Relaxed point defects in Ti3O7H2 (Cm)

Each is one defect in a periodic cell, named by the atoms that it adds and removes. Nearby atoms may have rearranged, and its site needn't be the most stable one. Unless it was free, the lattice is the bulk crystal's, which may come from another functional.

Al in place of one Ti atom (AlH12O42Ti17, charge -1), loosely relaxed in r2SCAN+rVV10:
72
Lattice="-8.0169 -5.5928 0.0301 -8.0169 5.5928 0.0301 1.8401 -3.7285 -9.0138" pbc="T T T"
Ti -7.388 -7.417 -8.878
Ti -7.4 -0.038 -8.866
Al -7.31 -3.73 -8.779
H -1.928 -5.596 -8.727
H -9.8 -3.733 -8.694
H -1.922 -1.862 -8.729
O -6.931 -5.583 -8.581
O 1.085 -3.728 -8.609
O -6.935 -1.874 -8.579
O -9.02 -3.733 -8.104
O -1.126 -1.857 -8.137
O -9.152 -0.007 -8.099
O -4.631 -5.621 -7.303
O -12.669 -3.735 -7.278
O -4.639 -1.836 -7.304
O -6.847 -7.455 -6.768
O -6.825 -3.727 -6.844
O -6.856 0 -6.769
H -3.796 -5.612 -6.673
H -11.824 -3.733 -6.67
H -3.8 -1.837 -6.685
Ti -6.42 -5.59 -6.415
Ti -6.434 -1.865 -6.422
Ti -6.44 1.865 -6.416
O -8.394 -5.595 -6.106
Ti -8.888 -3.73 -6.061
O -8.406 -1.862 -6.109
O -8.421 1.867 -6.122
Ti -0.872 -1.86 -6.028
Ti -8.895 -0.002 -5.965
O -10.703 -3.728 -5.774
O -2.695 -1.844 -5.774
O -10.726 0.001 -5.722
O -5.778 -5.579 -4.784
H -11.034 -3.733 -4.818
O -5.809 -1.872 -4.784
H -3.03 -1.849 -4.818
H -11.039 0.002 -4.762
O -5.818 1.858 -4.78
O -8.425 -3.724 -4.231
O -0.434 -1.872 -4.228
O -8.484 0.009 -4.183
O -11.534 -3.744 -3.281
O -3.518 -1.855 -3.296
O -11.5 -0.003 -3.199
O -5.816 -3.729 -2.859
Ti -5.302 -1.84 -2.932
Ti -13.284 0.001 -2.889
Ti -5.3 1.838 -2.932
O -13.834 -1.863 -2.833
O -5.812 0 -2.84
H -2.758 -1.862 -2.652
H -10.774 -3.731 -2.637
Ti -7.798 -3.726 -2.581
Ti -7.796 3.726 -2.551
H -10.739 -0.001 -2.531
Ti -7.918 0 -2.481
O -7.397 -5.592 -2.182
O -7.378 -1.866 -2.177
O -7.38 1.865 -2.171
O -1.485 -1.869 -1.658
O -9.498 -3.72 -1.64
O -9.474 0.002 -1.559
O -5.055 -1.859 -0.898
O -13.08 0.001 -0.875
O -5.053 1.86 -0.899
O -7.201 -3.726 -0.364
O -7.204 3.727 -0.37
O -7.223 0 -0.316
Ti -6.677 -1.854 -0.191
Ti -14.697 0.002 -0.171
Ti -6.678 1.854 -0.196

Al in place of one Ti atom (AlH12O42Ti17, charge +1), loosely relaxed in r2SCAN+rVV10:
72
Lattice="-8.0169 -5.5928 0.0301 -8.0169 5.5928 0.0301 1.8401 -3.7285 -9.0138" pbc="T T T"
Ti -7.389 -7.465 -8.886
Ti -7.375 -3.802 -8.831
Ti -7.446 0.035 -8.824
H -1.957 -5.628 -8.746
H -9.918 -3.725 -8.709
O -6.907 -5.625 -8.571
O 1.049 -3.718 -8.612
O -6.902 -1.875 -8.622
H -1.797 -1.21 -8.537
O -9.117 -3.769 -8.119
O -1.144 -1.815 -8.146
O -9.18 -0.038 -8.108
O -4.607 -1.826 -7.391
O -4.651 -5.646 -7.273
O -12.646 -3.761 -7.273
O -6.852 -7.47 -6.769
O -6.761 -3.76 -6.765
O -6.854 -0.019 -6.803
H -3.798 -5.649 -6.657
H -3.747 -1.832 -6.707
H -11.776 -3.759 -6.613
Ti -6.418 -1.897 -6.406
Ti -6.422 1.854 -6.417
Ti -6.42 -5.633 -6.317
O -8.385 -5.611 -6.098
O -8.383 -1.885 -6.139
O -8.428 1.853 -6.142
Ti -8.962 -3.745 -6.003
Ti -0.875 -1.886 -6.013
Ti -8.905 -0.029 -5.987
O -10.687 -3.759 -5.784
O -2.723 -1.831 -5.83
O -10.718 -0.039 -5.727
H -3.062 -1.792 -4.877
O -5.797 -1.842 -4.771
H -11.037 -0.029 -4.767
O -5.809 1.892 -4.805
O -5.832 -5.842 -4.65
H -11.091 -3.832 -4.462
O -8.401 -3.736 -4.189
O -0.447 -1.887 -4.209
O -8.442 -0.021 -4.201
O -11.441 -3.89 -3.437
O -3.515 -1.749 -3.32
O -11.494 0.023 -3.229
Al -5.173 1.692 -3.179
O -5.742 -3.724 -2.869
Ti -5.278 -1.789 -2.934
H -10.706 -3.83 -2.77
Ti -13.259 0.1 -2.843
O -5.806 0.063 -2.812
H -2.763 -1.759 -2.663
Ti -7.782 -3.744 -2.563
H -10.725 -0.033 -2.594
Ti -7.815 -0.012 -2.551
O -13.694 -2.206 -2.496
Ti -7.926 3.692 -2.497
O -7.296 -5.645 -2.212
O -7.339 -1.879 -2.167
O -7.646 1.846 -2.114
O -9.483 -3.75 -1.651
O -1.554 -1.791 -1.641
O -9.485 -0.114 -1.585
O -5.247 2.476 -1.397
O -5.024 -1.879 -0.889
O -13.04 -0.032 -0.845
O -7.191 -3.755 -0.37
O -7.131 0.003 -0.356
O -7.284 3.752 -0.369
Ti -6.632 -1.889 -0.168
Ti -6.844 1.885 -0.214
Ti -14.666 -0.007 -0.143

Al in place of one Ti atom (AlH12O42Ti17, atomic moments summing to 0.8 μB), loosely relaxed in r2SCAN+rVV10:
72
Lattice="-8.0169 -5.5928 0.0301 -8.0169 5.5928 0.0301 1.8401 -3.7285 -9.0138" pbc="T T T"
Ti -7.379 -7.452 -8.851
Ti -7.382 -3.735 -8.838
Ti -7.39 -0.009 -8.846
H -1.915 -5.589 -8.729
H -9.928 -3.754 -8.696
H -1.909 -1.851 -8.73
O -6.919 -5.601 -8.576
O -6.93 -1.862 -8.57
O 1.08 -3.73 -8.547
O -9.132 -3.739 -8.105
O -1.113 -1.85 -8.139
O -9.139 -0.017 -8.105
O -4.63 -5.588 -7.311
O -4.639 -1.872 -7.308
O -12.763 -3.738 -7.24
O -6.847 -3.73 -6.785
O -6.81 -7.486 -6.74
H -3.781 -5.569 -6.685
H -3.788 -1.883 -6.689
O -6.818 0.025 -6.745
H -11.923 -3.734 -6.638
Al -6.5 1.862 -6.577
Ti -6.42 -5.619 -6.402
Ti -6.433 -1.842 -6.402
O -8.386 -5.603 -6.108
O -8.397 -1.856 -6.109
O -8.372 1.864 -6.146
Ti -8.889 -3.731 -5.991
Ti -0.851 -1.89 -6.026
Ti -8.875 0.029 -5.992
O -10.707 -3.726 -5.755
O -2.686 -1.893 -5.802
O -10.71 0.049 -5.764
H -3.013 -1.895 -4.851
O -5.789 -5.581 -4.768
H -11.03 -3.728 -4.797
O -5.795 -1.883 -4.772
H -11.038 0.042 -4.813
O -5.909 1.858 -4.785
O -8.434 -3.731 -4.187
O -0.462 -1.873 -4.209
O -8.483 0.012 -4.18
O -11.531 -3.731 -3.279
O -3.501 -1.889 -3.29
O -11.521 0.013 -3.244
O -13.838 -1.888 -2.895
Ti -5.275 -1.877 -2.949
Ti -13.296 0.007 -2.906
O -5.823 0.02 -2.931
Ti -5.29 1.859 -2.903
O -5.8 -3.731 -2.838
H -10.777 -3.738 -2.632
H -2.748 -1.87 -2.637
H -10.76 0.011 -2.598
Ti -7.796 -3.735 -2.542
Ti -7.823 0.001 -2.545
Ti -7.817 3.726 -2.546
O -7.37 -5.603 -2.16
O -7.376 -1.861 -2.177
O -7.39 1.864 -2.149
O -9.486 -3.745 -1.61
O -1.485 -1.85 -1.637
O -9.499 0 -1.607
O -5.036 -1.826 -0.92
O -13.054 -0.04 -0.861
O -5.037 1.863 -0.916
O -7.182 -3.732 -0.364
O -7.189 0.003 -0.367
O -7.195 3.722 -0.365
Ti -6.643 -1.86 -0.191
Ti -6.654 1.863 -0.184
Ti -14.66 -0.009 -0.135

Al in place of one Ti atom (AlH12O42Ti17, charge +3, atomic moments summing to 1.7 μB), loosely relaxed in r2SCAN+rVV10:
72
Lattice="-8.0169 -5.5928 0.0301 -8.0169 5.5928 0.0301 1.8401 -3.7285 -9.0138" pbc="T T T"
Ti -7.422 -7.383 -8.924
Ti -7.436 -3.74 -8.853
Ti -7.476 -0.051 -8.929
H -1.958 -5.589 -8.752
H -9.97 -3.783 -8.686
H -1.938 -1.822 -8.706
O -6.931 -5.586 -8.561
O 1.005 -3.727 -8.641
O -6.955 -1.86 -8.538
O -9.182 -3.753 -8.083
O -1.117 -1.781 -8.147
O -9.183 -0.067 -8.122
O -4.666 -5.589 -7.315
O -4.715 -1.839 -7.201
O -12.566 -3.515 -7.149
O -11.899 -2.542 -6.805
Al -7.079 1.874 -6.817
O -6.811 -7.568 -6.743
H -3.861 -5.591 -6.655
O -6.909 -3.727 -6.723
O -6.887 0.113 -6.699
H -3.867 -1.697 -6.573
Ti -6.443 -5.68 -6.402
Ti -6.524 -1.787 -6.348
O -0.719 -3.718 -6.243
O -8.372 -5.624 -6.108
O -8.498 -1.869 -6.118
Ti -1.068 -1.808 -6.051
Ti -8.804 -3.767 -6.012
Ti -9.053 -0.02 -5.969
O -2.775 -1.444 -5.754
O -10.829 -0.108 -5.674
H -2.759 0.19 -5.675
O -10.634 -4.405 -5.528
O -5.786 -5.617 -4.778
O -5.867 -1.809 -4.726
H -11.138 -0.08 -4.698
H -11.017 -4.125 -4.617
H -3.18 -1.675 -4.35
O -0.464 -1.966 -4.261
O -8.406 -3.665 -4.221
O -8.488 0.072 -4.202
O -3.488 -1.784 -3.349
O -11.567 -3.759 -3.246
O -11.52 -0.045 -3.226
Ti -13.293 -0.023 -2.955
O -5.797 -3.712 -2.855
O -13.849 -1.961 -2.929
Ti -5.362 -1.842 -2.916
O -5.843 0.11 -2.935
H -10.756 -3.691 -2.662
H -2.715 -1.82 -2.702
Ti -7.785 -3.67 -2.583
H -10.753 -0.027 -2.58
Ti -7.836 0.048 -2.567
Ti -5.225 1.868 -2.556
Ti -7.823 3.66 -2.635
O -7.402 -5.61 -2.249
O -7.35 -1.819 -2.184
O -7.395 1.871 -2.08
O -9.49 -3.676 -1.673
O -1.509 -1.884 -1.701
O -9.512 0.003 -1.606
O -5.042 -1.782 -0.943
O -13.108 -0.069 -0.888
O -5.06 1.884 -0.74
O -7.203 -3.72 -0.381
Ti -14.784 -0.014 -0.418
O -7.217 0.018 -0.312
O -7.237 3.736 -0.285
Ti -6.644 -1.831 -0.186
Ti -6.769 1.864 -0.04

Al in place of one Ti atom (AlH12O42Ti17, charge +2, atomic moments summing to 0.8 μB), loosely relaxed in r2SCAN+rVV10:
72
Lattice="-8.0169 -5.5928 0.0301 -8.0169 5.5928 0.0301 1.8401 -3.7285 -9.0138" pbc="T T T"
Ti -7.44 -7.405 -8.894
Ti -7.434 -3.743 -8.857
Ti -7.475 -0.044 -8.89
H -1.971 -5.591 -8.754
H -9.949 -3.763 -8.662
H -1.96 -1.84 -8.698
O -6.943 -5.593 -8.566
O 1.042 -3.73 -8.602
O -6.945 -1.867 -8.569
O -9.159 -3.746 -8.06
O -1.145 -1.807 -8.131
O -9.197 -0.049 -8.12
O -4.65 -5.645 -7.299
O -12.412 -3.734 -7.262
O -4.667 -1.819 -7.236
O -6.916 -7.51 -6.767
O -6.937 0.053 -6.763
Al -6.943 1.864 -6.769
O -6.834 -3.728 -6.735
H -3.796 -5.672 -6.634
H -3.767 -1.776 -6.561
Ti -6.412 -5.662 -6.412
Ti -6.444 -1.792 -6.368
H -11.22 -3.738 -6.349
O -0.591 -3.725 -6.175
O -5.169 1.852 -6.205
O -8.382 -5.603 -6.092
O -8.408 -1.86 -6.097
Ti -8.724 -3.738 -5.956
Ti -0.952 -1.819 -6.029
Ti -8.979 -0.036 -5.975
O -2.781 -1.717 -5.765
O -10.796 -0.12 -5.728
O -10.586 -3.745 -5.574
O -5.791 -5.635 -4.777
H -3.093 -1.749 -4.792
H -11.109 -0.102 -4.762
H -11.044 -3.737 -4.659
O -5.85 -1.814 -4.732
O -8.364 -3.722 -4.172
O -0.47 -1.916 -4.237
O -8.486 0.042 -4.19
O -3.516 -1.815 -3.308
O -11.555 -3.726 -3.239
O -11.518 -0.056 -3.247
O -13.853 -1.959 -2.923
Ti -5.278 -1.843 -2.922
Ti -13.286 -0.014 -2.942
O -5.829 0.103 -2.934
O -5.777 -3.73 -2.835
H -10.743 -3.73 -2.657
H -2.748 -1.828 -2.672
H -10.753 -0.033 -2.603
Ti -7.814 0.023 -2.562
Ti -5.223 1.869 -2.576
Ti -7.819 3.683 -2.587
Ti -7.748 -3.696 -2.524
O -7.365 -5.619 -2.194
O -7.363 -1.835 -2.166
O -7.398 1.866 -2.107
O -9.488 -3.721 -1.651
O -1.491 -1.862 -1.673
O -9.503 -0.003 -1.611
O -5.049 -1.791 -0.914
O -13.07 -0.078 -0.878
O -5.055 1.874 -0.764
O -7.198 -3.737 -0.349
Ti -14.719 -0.019 -0.306
O -7.217 0.006 -0.316
O -7.23 3.728 -0.306
Ti -6.649 -1.845 -0.168
Ti -6.768 1.858 -0.056
